Relaxed surfaces of IrPtGe2 (P21/m)

Miller indices refer to the conventional cell with roughly a = 5.7 Å, b = 3.6 Å, c = 6.2 Å, beta = 90.2°. A slab's termination, or an adsorbate's site, needn't be the most stable one. Unless it was free, the lattice is the bulk crystal's, which may come from another functional.

A (011) slab (12 Ge, 6 Ir and 6 Pt atoms), relaxed in r2SCAN:
24
Lattice="5.5424 0 0 0.0504 7.2544 0 0 0 22.8048" pbc="T T F"
Ge 3.76 0.926 7.303
Ge 4.568 4.578 7.365
Ir 5.468 2.464 8.203
Pt 2.702 6.082 8.227
Pt 2.73 3.013 8.3
Ir 5.459 6.65 8.35
Ge 1.611 0.934 9.15
Ge 0.992 4.542 9.232
Ge 4.002 6.294 10.341
Ge 4.498 2.73 10.398
Ir 5.539 0.652 11.268
Pt 2.774 1.067 11.397
Pt 2.819 4.315 11.408
Ir 0.054 4.729 11.537
Ge 1.094 2.651 12.407
Ge 1.641 6.342 12.464
Ge 4.601 0.84 13.573
Ge 3.982 4.448 13.655
Pt 2.863 2.369 14.504
Ir 0.184 5.986 14.455
Ir 0.125 2.918 14.601
Pt 2.942 6.554 14.578
Ge 1.025 0.804 15.44
Ge 1.833 4.455 15.502
